Relaxed surfaces of Sr3Te2Zn3O12 (Ia-3d)

Miller indices refer to the conventional cell with roughly a = 12.9 Å. A slab's termination, or an adsorbate's site, needn't be the most stable one. Unless it was free, the lattice is the bulk crystal's, which may come from another functional.

A (110) slab (96 O, 24 Sr, 16 Te and 24 Zn atoms), relaxed in r2SCAN+rVV10 with the first 84 atoms held:
160
Lattice="11.0991 0 0 -3.6997 10.4644 0 0 0 33.3671" pbc="T T F"
O 0.94 2.791 12.074
O 0.91 7.674 12.074
O 6.932 3.689 12.231
O 6.017 6.776 12.231
Zn 4.625 0.654 12.641
Sr 4.625 4.578 12.641
Sr 8.324 5.886 12.641
Zn -2.775 9.81 12.641
O 3.459 2.22 12.772
O -1.609 8.244 12.772
O 9.008 1.947 12.93
O 3.941 8.517 12.93
O 6.49 1.057 13.075
O 6.459 9.408 13.075
O 2.318 4.488 13.616
O -0.468 5.976 13.616
Te 1.85 2.616 13.773
Te 7.399 2.616 13.773
Te 0 7.848 13.773
Te 5.55 7.848 13.773
O 1.382 0.744 13.931
O 0.468 9.72 13.931
O 8.309 4.175 14.472
O 4.64 6.289 14.472
O 5.791 3.285 14.617
O 7.158 7.179 14.617
O 0.241 3.012 14.775
O 1.609 7.452 14.775
Sr 10.174 0.654 14.906
Zn -0.925 4.578 14.906
Zn 2.775 5.886 14.906
Sr 2.775 9.81 14.906
O 7.867 1.544 15.316
O 5.082 8.921 15.316
O 2.759 2.442 15.473
O -0.91 8.023 15.473
Sr 2.775 0 16.039
Zn 4.625 2.616 16.039
Sr 6.474 5.232 16.039
Zn -2.775 7.848 16.039
O 5.082 0.799 16.605
O -3.232 9.665 16.605
O -0.683 5.149 16.762
O 2.533 5.316 16.762
Zn 8.324 1.962 17.172
Sr 0.925 3.27 17.172
Sr 0.925 7.194 17.172
Zn 4.625 8.502 17.172
O 10.19 1.385 17.304
O 2.759 9.079 17.304
O 4.867 3.938 17.461
O 8.082 6.526 17.461
O 8.082 3.855 17.606
O 4.867 6.61 17.606
O 1.609 1.065 18.147
O 0.241 9.399 18.147
Te 0 0 18.305
Te 5.55 0 18.305
Te -1.85 5.232 18.305
Te 3.7 5.232 18.305
O 7.158 1.065 18.462
O 5.791 9.399 18.462
O 2.533 3.855 19.003
O -0.683 6.61 19.003
O -0.683 3.938 19.148
O 2.533 6.526 19.148
O 4.64 1.385 19.306
O -2.79 9.079 19.306
Zn 2.775 1.962 19.437
Sr 6.474 3.27 19.437
Sr 6.474 7.194 19.437
Zn -0.925 8.502 19.437
O 4.867 5.149 19.847
O 8.082 5.316 19.847
O 10.631 0.799 20.004
O 2.318 9.665 20.004
Sr 8.324 0 20.57
Zn -0.925 2.616 20.57
Sr 0.925 5.232 20.57
Zn 2.775 7.848 20.57
O 8.309 2.442 21.136
O 4.64 8.023 21.136
O 2.318 1.544 21.294
O -0.468 8.921 21.294
O 9.86 0.068 7.706
O 3.089 10.397 7.706
Sr 8.313 1.851 8.002
Sr 4.636 8.613 8.002
O -1.031 4.014 8.053
O 2.881 6.451 8.053
O 4.474 1.322 8.498
Zn 0.65 3.275 8.456
Zn 1.199 7.19 8.456
O -2.624 9.143 8.498
O 1.074 1.498 8.567
O 0.776 8.966 8.567
O 7.69 4.119 9.085
O 5.259 6.346 9.085
Te 5.577 0.014 9.161
Te 7.372 10.45 9.161
O 2.142 4.203 9.34
O -0.292 6.261 9.34
Te 9.259 5.099 9.395
Te 3.69 5.365 9.395
O 9.874 1.345 10.014
O 6.822 1.362 9.967
O 3.075 9.119 10.014
O 6.127 9.102 9.967
Sr 2.858 1.842 10.229
O 4.631 3.915 10.182
O 8.318 6.55 10.182
Sr -1.008 8.622 10.229
Zn 6.483 3.177 10.374
Zn 6.466 7.287 10.374
O 1.082 0.012 10.823
O 0.768 10.452 10.823
O -1.307 4.345 11.008
O 3.157 6.119 11.008
Sr 8.324 0 11.463
Zn -0.85 2.434 11.532
Zn 2.7 8.03 11.532
Sr 0.925 5.232 11.64
Sr 4.627 0.685 21.668
Zn 4.62 4.611 21.705
Zn 8.329 5.853 21.705
Sr -2.777 9.779 21.668
O 5.775 3.009 21.804
O 7.174 7.455 21.804
O 0.203 3.255 21.99
O 1.647 7.21 21.99
O 2.771 4.185 22.166
O -0.921 6.279 22.166
O 6.951 0.729 22.635
O 5.998 9.735 22.635
Te 1.812 2.646 22.836
Te 0.038 7.818 22.836
Te 7.376 2.64 22.857
Te 5.573 7.824 22.857
O 7.86 4.493 22.997
O 5.089 5.972 22.997
Zn 10.088 0.877 23.556
O 0.918 1.003 23.566
O 0.931 9.462 23.566
Zn 2.861 9.587 23.556
O 3.438 1.851 23.658
O -1.588 8.613 23.658
O 8.966 2.279 23.9
O 3.982 8.186 23.9
Sr -0.91 4.588 24.224
Sr 2.76 5.876 24.224
O 1.391 3.607 24.376
O 0.458 6.857 24.376
O 6.361 2.762 24.455
O 6.588 7.702 24.455
Zn 4.443 3.117 24.632
Zn -2.593 7.347 24.632
Sr 2.775 0 24.927
Sr 6.474 5.232 25.141
O 4.218 4.605 25.603
O 8.731 5.859 25.603

A (110) slab (96 O, 24 Sr, 16 Te and 24 Zn atoms), relaxed in r2SCAN+rVV10:
160
Lattice="11.0991 0 0 -3.6997 10.4644 0 0 0 33.5248" pbc="T T F"
Te 3.705 4.865 7.827
O 6.015 9.374 7.766
Te 0.06 0.032 7.875
O 3.606 2.931 8.134
O 3.711 6.818 8.234
O 6.679 0.913 8.313
O 0.574 7.391 8.279
O 9.849 3.182 8.417
O -2.419 9.205 8.537
Sr 7.356 3.377 8.796
Sr 6.194 7.11 8.847
Zn -0.643 8.596 8.802
O 2.065 4.889 8.856
O 5.917 0.081 8.996
Sr -0.434 5.334 9.02
O 5.195 4.83 9.081
O 8.17 5.581 9.172
Zn 2.169 7.112 9.341
O 10.696 0.58 9.608
Zn 2.408 3.074 9.602
Sr 4.557 10.253 10.02
Zn -0.767 2.454 10.086
O 4.636 7.929 10.595
O 2.246 1.498 10.698
O 8.466 2.211 10.654
O -0.405 9.018 10.684
Zn 4.878 4.485 11.025
Sr 4.604 0.721 11.081
O 5.974 2.894 11.082
Zn 8.223 5.847 11.062
O 1.658 7.175 11.235
O 7.167 7.457 11.19
Sr -2.721 9.669 11.183
O 0.354 3.298 11.389
O -0.937 6.311 11.389
O 2.982 3.919 11.483
O 6.922 0.636 12.094
Te 0.081 7.79 12.125
O 6.013 9.668 12.107
Te 5.562 7.781 12.227
Te 1.875 2.525 12.317
Te 7.464 2.495 12.251
O 7.925 4.389 12.35
O 5.183 5.865 12.35
O 0.955 9.354 12.875
O 0.95 0.98 12.981
O -1.531 8.421 13.044
O 3.484 1.808 13.111
Sr 2.825 5.81 13.186
O 9.049 2.151 13.295
Sr -0.873 4.573 13.296
O 3.976 8.116 13.28
Zn 10.18 0.565 13.394
Zn 2.802 9.676 13.362
O 0.547 6.698 13.663
O 1.451 3.651 13.795
O 6.504 2.715 13.903
O 6.512 7.585 13.907
Zn 4.66 2.522 14.513
Sr 6.519 5.151 14.482
Zn -2.721 7.76 14.453
Sr -0.851 10.325 14.499
O 4.221 4.337 15.044
O 8.82 5.956 15.055
O 3.075 10.293 15.21
O 6.261 10.428 15.231
Sr 8.373 1.873 15.648
Zn 0.933 3.19 15.643
Zn 0.976 7.076 15.554
Sr 4.675 8.394 15.633
O -0.916 3.77 15.723
O 2.839 6.503 15.69
O 4.431 1.189 15.906
O -2.484 9.067 15.894
O 1.198 1.285 16.029
O 0.754 8.972 16.021
O 7.676 4.081 16.582
O 5.357 6.202 16.613
Te 3.736 5.146 16.732
Te -3.646 10.358 16.746
Te 1.904 10.358 16.741
Te -1.814 5.146 16.755
O 2.127 4.081 16.905
O -0.192 6.202 16.873
O 6.748 1.285 17.458
O 6.304 8.972 17.466
O 9.981 1.189 17.581
O 3.066 9.067 17.593
Sr 2.823 1.873 17.839
Zn 6.483 3.19 17.844
O 4.634 3.771 17.764
O 8.388 6.504 17.797
Zn 6.525 7.076 17.933
Sr -0.874 8.394 17.854
O -2.474 10.292 18.277
O 0.711 10.428 18.256
O -1.329 4.337 18.443
O 3.271 5.956 18.432
Zn -0.889 2.522 18.974
Sr 0.97 5.151 19.005
Zn 2.829 7.76 19.033
Sr 4.699 10.325 18.988
O 0.955 2.715 19.584
O 0.962 7.585 19.58
O 7.001 3.651 19.692
O 6.096 6.698 19.823
Zn 4.63 0.565 20.094
Zn -2.748 9.676 20.125
O 3.499 2.151 20.192
Sr 4.676 4.573 20.191
O -1.574 8.116 20.207
Sr 8.375 5.81 20.301
O 9.033 1.809 20.375
O 4.019 8.42 20.443
O 6.499 0.98 20.506
O 6.505 9.354 20.611
O 2.375 4.389 21.137
O -0.367 5.865 21.136
Te 1.915 2.494 21.236
Te 7.425 2.525 21.17
Te 0.013 7.781 21.26
O 1.372 0.635 21.394
Te 5.63 7.79 21.362
O 0.463 9.668 21.38
O 8.532 3.919 22.004
O 5.903 3.298 22.098
O 4.612 6.311 22.098
O 7.208 7.175 22.251
O 1.617 7.457 22.297
Sr 2.828 9.668 22.303
Sr 10.154 0.721 22.406
O 0.425 2.894 22.405
Zn 2.673 5.847 22.425
Zn -0.671 4.485 22.461
O 7.795 1.498 22.789
O 2.916 2.211 22.833
O 5.145 9.018 22.802
O -0.913 7.928 22.892
Zn 4.783 2.454 23.401
Sr -0.993 10.253 23.467
O 5.147 0.579 23.878
Zn 7.958 3.074 23.885
Zn 7.719 7.113 24.145
O 2.62 5.581 24.315
O -0.355 4.83 24.406
O 0.365 0.075 24.49
Sr 5.116 5.334 24.467
O 7.615 4.89 24.629
Sr 0.646 7.11 24.64
Sr 1.807 3.377 24.691
Zn 4.906 8.595 24.685
O 3.13 9.203 24.949
O 4.301 3.181 25.07
O 1.122 0.914 25.168
O 6.124 7.391 25.207
O -1.838 6.819 25.253
O 9.154 2.932 25.355
Te 5.61 0.032 25.611
Te 9.254 4.867 25.659
O 0.465 9.376 25.722

A (110) slab (96 O, 24 Sr, 16 Te and 24 Zn atoms), relaxed in r2SCAN+rVV10:
160
Lattice="11.0991 0 0 -3.6997 10.4644 0 0 0 33.5248" pbc="T T F"
Te 3.704 4.869 7.828
O 6.01 9.382 7.768
Te 0.058 0.036 7.88
O 3.607 2.933 8.143
O 3.709 6.818 8.239
O 0.565 7.385 8.275
O 6.608 0.906 8.376
O 9.852 3.164 8.414
O -2.424 9.203 8.537
Sr 7.353 3.374 8.796
Sr 6.202 7.113 8.849
Zn -0.647 8.595 8.802
O 2.059 4.89 8.851
Sr -0.447 5.332 9.013
O 2.196 10.451 8.999
O 5.195 4.833 9.08
O 8.166 5.579 9.171
Zn 2.161 7.117 9.336
O 10.695 0.576 9.617
Zn 2.402 3.083 9.608
Sr 4.559 10.251 10.024
Zn -0.764 2.452 10.09
O 4.641 7.929 10.596
O 2.248 1.501 10.698
O 8.467 2.213 10.652
O -0.404 9.018 10.682
Zn 4.88 4.489 11.024
Sr 4.606 0.723 11.075
O 5.976 2.898 11.083
Zn 8.224 5.847 11.059
O 1.66 7.178 11.232
O 7.171 7.459 11.195
Sr -2.719 9.669 11.185
O 0.358 3.299 11.387
O -0.934 6.312 11.388
O 2.985 3.922 11.484
O 6.923 0.638 12.091
Te 0.083 7.791 12.123
O 6.014 9.67 12.11
Te 5.566 7.783 12.228
Te 1.879 2.526 12.318
Te 7.466 2.497 12.251
O 7.928 4.39 12.352
O 5.185 5.866 12.352
O 0.957 9.357 12.872
O 0.952 0.981 12.982
O -1.527 8.422 13.045
O 3.487 1.81 13.111
Sr 2.828 5.813 13.185
O 9.052 2.152 13.293
Sr -0.871 4.576 13.295
O 3.978 8.118 13.28
Zn 10.183 0.566 13.395
Zn 2.804 9.678 13.36
O 0.551 6.7 13.662
O 1.453 3.653 13.795
O 6.507 2.716 13.904
O 6.513 7.587 13.91
Zn 4.663 2.524 14.513
Sr 6.522 5.153 14.483
Zn -2.719 7.762 14.454
Sr -0.847 10.326 14.499
O 4.224 4.339 15.044
O 8.823 5.958 15.055
O 3.078 10.294 15.208
O 6.264 10.43 15.231
Sr 8.376 1.875 15.648
Zn 0.935 3.192 15.643
Zn 0.978 7.077 15.553
Sr 4.678 8.395 15.633
O -0.914 3.772 15.722
O 2.841 6.505 15.69
O 4.434 1.191 15.906
O -2.48 9.069 15.894
O 1.202 1.287 16.029
O 0.757 8.974 16.02
O 7.679 4.082 16.582
O 5.36 6.204 16.614
Te 3.738 5.148 16.732
Te -3.643 10.36 16.746
Te 1.907 10.36 16.741
Te -1.812 5.148 16.755
O 2.129 4.082 16.905
O -0.19 6.204 16.873
O 6.751 1.287 17.457
O 6.307 8.974 17.467
O 9.984 1.191 17.581
O 3.069 9.069 17.593
Sr 2.826 1.875 17.839
Zn 6.485 3.192 17.844
O 4.636 3.772 17.765
O 8.391 6.505 17.797
Zn 6.528 7.077 17.934
Sr -0.872 8.395 17.853
O -2.472 10.295 18.278
O 0.714 10.43 18.255
O -1.326 4.339 18.443
O 3.273 5.958 18.432
Zn -0.886 2.524 18.974
Sr 0.972 5.153 19.004
Zn 2.831 7.762 19.033
Sr 4.703 10.326 18.988
O 0.958 2.716 19.583
O 0.963 7.587 19.577
O 7.003 3.653 19.692
O 6.1 6.7 19.825
Zn 4.633 0.566 20.092
Zn -2.746 9.678 20.127
O 3.502 2.152 20.193
Sr 4.679 4.576 20.192
O -1.572 8.118 20.206
Sr 8.377 5.813 20.302
O 9.037 1.81 20.375
O 4.022 8.422 20.442
O 6.502 0.981 20.505
O 6.507 9.357 20.615
O 2.378 4.391 21.135
O -0.364 5.866 21.135
Te 1.917 2.497 21.236
Te 7.428 2.526 21.168
Te 0.016 7.783 21.258
O 1.373 0.639 21.396
Te 5.632 7.791 21.364
O 0.464 9.67 21.377
O 8.534 3.922 22.003
O 5.909 3.299 22.1
O 4.615 6.312 22.098
O 7.209 7.178 22.255
O 1.621 7.46 22.292
Sr 2.831 9.669 22.301
Sr 10.156 0.724 22.412
O 0.427 2.898 22.404
Zn 2.674 5.847 22.428
Zn -0.67 4.489 22.462
O 7.797 1.5 22.788
O 2.918 2.213 22.834
O 5.145 9.018 22.805
O -0.909 7.929 22.89
Zn 4.785 2.453 23.398
Sr -0.991 10.252 23.463
O 5.146 0.576 23.871
Zn 7.95 3.083 23.879
Zn 7.71 7.117 24.151
O 2.616 5.58 24.316
O -0.355 4.832 24.407
Sr 5.101 5.333 24.474
O -3.354 10.449 24.488
O 7.607 4.89 24.636
Sr 0.651 7.112 24.638
Sr 1.803 3.374 24.69
Zn 4.903 8.595 24.685
O 3.124 9.2 24.949
O 1.057 0.907 25.11
O 4.302 3.165 25.073
O -1.841 6.817 25.248
O 6.114 7.386 25.212
O 9.154 2.933 25.343
Te 5.607 0.034 25.607
Te 9.253 4.868 25.659
O 0.459 9.382 25.719

A (211) slab (96 O, 24 Sr, 16 Te and 24 Zn atoms), relaxed in r2SCAN+rVV10 with the first 62 atoms held:
160
Lattice="11.0991 0 0 0 18.1248 0 0 0 26.4491" pbc="T T F"
O 2.318 10.605 11.206
O 7.867 16.583 11.206
O 9.008 0.843 11.609
Sr 2.775 3.398 11.624
Sr 8.324 5.664 11.624
O 3.459 8.219 11.609
Zn 2.775 12.461 11.624
Zn 8.324 14.726 11.624
O 3.459 1.001 11.882
O 9.008 8.061 11.882
O 8.309 10.762 12.104
O 2.759 16.425 12.104
Te 1.85 0 12.278
Te 7.399 0 12.278
Zn 10.174 2.266 12.278
Zn 4.625 6.797 12.278
Te 1.85 9.062 12.278
Te 7.399 9.062 12.278
Zn 10.174 11.328 12.278
Zn 4.625 15.859 12.278
O 0.94 1.7 12.453
O 6.49 7.363 12.453
O 5.791 10.063 12.674
O 0.241 17.124 12.674
Zn 6.474 3.398 12.932
Zn 0.925 5.664 12.932
O 0.241 9.906 12.947
Sr 6.474 12.461 12.932
Sr 0.925 14.726 12.932
O 5.791 17.281 12.947
O 6.932 1.542 13.351
O 1.382 7.52 13.351
O 4.609 3.53 13.509
O 10.159 5.532 13.509
O 2.533 12.895 13.517
O 8.082 14.292 13.517
O 10.416 12.75 13.6
O 4.867 14.437 13.6
O 2.091 4.374 13.829
O 7.64 4.689 13.829
O 2.759 9.761 13.838
O 8.309 17.426 13.838
O 2.318 0.158 14.15
O 9.717 2.831 14.095
O 4.167 6.231 14.095
O 7.867 8.905 14.15
Sr 4.625 1.133 14.24
Sr 10.174 7.93 14.24
Zn 4.625 10.195 14.24
Zn 10.174 16.992 14.24
O 4.867 12.051 14.811
O 10.416 15.136 14.811
Sr 0.925 2.266 14.894
Te 3.7 4.531 14.894
Te 9.249 4.531 14.894
Sr 6.474 6.797 14.894
Sr 0.925 11.328 14.894
Te 3.7 13.594 14.894
Te 9.249 13.594 14.894
Sr 6.474 15.859 14.894
O 8.082 12.051 14.978
O 2.533 15.136 14.978
O 6.51 3.533 8.341
O 0.961 5.53 8.341
O 3.003 10.589 8.283
Zn 2.971 12.402 8.263
Zn 8.52 14.785 8.263
O 8.553 16.599 8.283
O 1.064 12.652 8.359
O 6.613 14.536 8.359
O 9.561 13.309 8.573
O 4.012 13.878 8.573
O 10.146 0.96 8.766
O 4.597 8.103 8.766
O 5.979 11.883 8.927
O 0.43 15.304 8.927
O 9.757 9.376 8.999
Sr 0.799 10.299 9.027
Sr 6.349 16.888 9.027
O 4.208 17.811 8.999
Zn 0.671 1.424 9.433
Zn 6.221 7.638 9.433
Sr 8.253 2.14 9.49
Sr 2.704 6.922 9.49
Sr 8.299 11.282 9.516
Sr 2.749 15.905 9.516
O 1.263 3.17 9.601
O 6.812 5.893 9.601
Te 0.039 13.627 9.672
Te 5.588 13.56 9.672
Te 5.713 4.325 9.782
Te 0.163 4.737 9.782
O 4.452 2.937 9.982
O 10.001 6.125 9.982
Sr 4.596 10.156 10.155
Sr 10.146 17.031 10.155
Zn 4.569 1 10.258
Zn 10.119 8.062 10.258
O 6.95 9.143 10.4
O 1.401 18.044 10.4
O 10.649 11.923 10.485
O 5.099 15.265 10.485
O 6.509 0.69 10.699
O 9.963 3.635 10.729
O 4.414 5.428 10.729
O 0.96 8.372 10.699
O 7.19 13.412 10.774
O 1.64 13.776 10.774
O 6.889 3.719 11.111
O 1.339 5.344 11.111
O 4.62 12.591 11.065
O 10.17 14.596 11.065
Sr 8.227 1.139 15.519
Sr 2.677 7.923 15.519
Zn 8.323 10.215 15.55
Zn 2.774 16.972 15.55
O 10.548 0.165 15.608
O 4.998 8.898 15.608
O 3.207 2.886 15.735
O 8.757 6.176 15.735
O 10.866 4.324 15.96
O 5.316 4.739 15.96
O 10.058 9.513 16.12
O 4.508 17.674 16.12
O 2.547 12.716 16.242
O 10.386 12.897 16.235
O 4.836 14.29 16.235
O 8.096 14.471 16.242
O 8.461 3.46 16.296
O 2.912 5.603 16.296
O 6.096 1.785 16.586
O 0.546 7.277 16.586
O 1.631 9.833 16.765
Sr 6.412 12.598 16.833
Sr 0.862 14.59 16.833
O 7.18 17.354 16.765
Zn 6.632 3.661 16.944
Zn 1.083 5.401 16.944
O 7.137 10.178 17.138
Zn 2.981 11.022 17.147
Zn 8.53 16.165 17.147
O 1.588 17.009 17.138
O 0.97 1.545 17.335
O 6.52 7.517 17.335
Te 5.566 9.158 17.373
Te 0.016 18.029 17.373
Te 5.346 0.374 17.625
Te 10.896 8.688 17.625
Zn 2.616 2.692 17.684
Zn 8.166 6.37 17.684
O 4.753 10.867 17.754
O 10.303 16.32 17.754
O 9.741 0.817 18.231
Sr 10.307 3.226 18.151
Sr 4.758 5.836 18.151
O 4.192 8.245 18.231
O 3.954 1.488 18.286
O 1.48 4.105 18.303
O 7.029 4.957 18.303
O 9.503 7.574 18.286

A (100) slab (96 O, 24 Sr, 16 Te and 24 Zn atoms), relaxed in r2SCAN+rVV10 with the first 64 atoms held:
160
Lattice="12.8162 0 0 0 12.8162 0 0 0 27.4161" pbc="T T F"
O 9.007 2.821 11.297
O 3.81 3.587 11.297
O 10.218 9.229 11.297
O 2.598 9.995 11.297
O 11.018 0.383 12.097
O 1.798 6.025 12.097
O 8.206 6.791 12.097
O 4.61 12.434 12.097
O 0.606 1.798 12.32
O 12.211 4.61 12.32
O 5.802 8.206 12.32
O 7.014 11.018 12.32
Te 0 0 12.702
Te 6.408 0 12.702
Sr 3.204 1.602 12.702
Zn 9.612 1.602 12.702
Zn 3.204 4.806 12.702
Sr 9.612 4.806 12.702
Te 0 6.408 12.702
Te 6.408 6.408 12.702
Sr 3.204 8.01 12.702
Zn 9.612 8.01 12.702
Zn 3.204 11.214 12.702
Sr 9.612 11.214 12.702
O 5.802 1.798 13.085
O 7.014 4.61 13.085
O 0.606 8.206 13.085
O 12.211 11.018 13.085
O 8.206 0.383 13.308
O 4.61 6.025 13.308
O 11.018 6.791 13.308
O 1.798 12.434 13.308
O 10.218 2.821 14.108
O 2.598 3.587 14.108
O 9.007 9.229 14.108
O 3.81 9.995 14.108
Sr 0 3.204 14.304
Zn 6.408 3.204 14.304
Zn 0 9.612 14.304
Sr 6.408 9.612 14.304
O 12.434 0.606 14.501
O 0.383 5.802 14.501
O 6.791 7.014 14.501
O 6.025 12.211 14.501
O 3.587 1.406 15.301
O 9.229 5.002 15.301
O 2.821 7.814 15.301
O 9.995 11.411 15.301
O 7.814 2.598 15.524
O 5.002 3.81 15.524
O 11.411 9.007 15.524
O 1.406 10.218 15.524
Sr 1.602 0 15.906
Zn 4.806 0 15.906
Sr 8.01 0 15.906
Zn 11.214 0 15.906
Te 3.204 3.204 15.906
Te 9.612 3.204 15.906
Zn 1.602 6.408 15.906
Sr 4.806 6.408 15.906
Zn 8.01 6.408 15.906
Sr 11.214 6.408 15.906
Te 3.204 9.612 15.906
Te 9.612 9.612 15.906
O 2.539 2.865 7.758
Sr 0 3.204 7.809
O 10.277 3.543 7.758
O 3.869 9.274 7.758
Sr 6.408 9.612 7.809
O 8.947 9.951 7.758
O 0.288 0.77 8.23
Zn 6.408 3.204 8.185
O 12.528 5.638 8.23
O 6.12 7.178 8.23
Zn 0 9.612 8.185
O 6.696 12.047 8.23
O 9.114 1.4 8.992
O 4.996 2.488 9.041
O 7.82 3.92 9.041
O 3.702 5.008 8.992
O 10.11 7.808 8.992
O 1.412 8.896 9.041
O 11.405 10.329 9.041
O 2.706 11.416 8.992
Zn 1.546 0.123 9.432
Zn 11.27 6.285 9.432
Zn 4.862 6.531 9.432
Zn 7.954 12.693 9.432
Sr 11.189 0.077 9.463
Te 3.154 3.226 9.468
Te 9.663 3.183 9.468
Sr 1.627 6.331 9.463
Sr 8.035 6.485 9.463
Te 3.255 9.634 9.468
Te 9.562 9.591 9.468
Sr 4.781 12.74 9.463
O 11.422 2.556 9.948
O 1.394 3.852 9.948
O 7.802 8.964 9.948
O 5.014 10.26 9.948
O 2.856 1.419 10.152
O 9.96 4.989 10.152
O 3.552 7.827 10.152
O 9.264 11.397 10.152
O 6.785 0.615 10.934
O 6.031 5.794 10.934
O 12.439 7.023 10.934
O 0.377 12.202 10.934
Zn 0 3.204 11.082
Sr 6.408 3.204 11.126
Sr 0 9.612 11.126
Zn 6.408 9.612 11.082
O 1.424 2.608 16.375
O 11.392 3.801 16.375
O 4.984 9.016 16.375
O 7.832 10.209 16.375
O 9.999 1.404 16.578
O 2.817 5.004 16.578
O 9.225 7.812 16.578
O 3.591 11.412 16.578
O 5.987 0.624 17.351
O 6.829 5.784 17.351
O 0.421 7.032 17.351
O 12.395 12.192 17.351
Zn 0 3.204 17.641
Zn 6.408 9.612 17.641
O 3.858 2.907 17.74
Sr 6.408 3.204 17.661
O 8.958 3.501 17.74
O 2.55 9.315 17.74
Sr 0 9.612 17.661
O 10.266 9.909 17.74
O 1.884 0.396 18.462
O 10.933 6.012 18.462
O 4.525 6.804 18.462
O 8.292 12.42 18.462
Zn 3.466 1.365 18.642
Zn 9.35 5.043 18.642
Zn 2.942 7.773 18.642
Zn 9.874 11.451 18.642
O 12.192 1.819 18.838
O 0.625 4.589 18.838
O 7.033 8.227 18.838
O 5.784 10.997 18.838
Te 6.419 0.011 19.109
Te 6.397 6.397 19.109
Te 12.805 6.419 19.109
Te 0.011 12.805 19.109
Sr 9.643 1.627 19.159
Sr 3.173 4.781 19.159
Sr 9.581 8.035 19.159
Sr 3.235 11.189 19.159
O 7.137 1.713 19.582
O 5.679 4.695 19.582
O 12.088 8.122 19.582
O 0.729 11.103 19.582
O 4.589 0.375 19.755
O 8.227 6.033 19.755
O 1.819 6.783 19.755
O 10.997 12.441 19.755
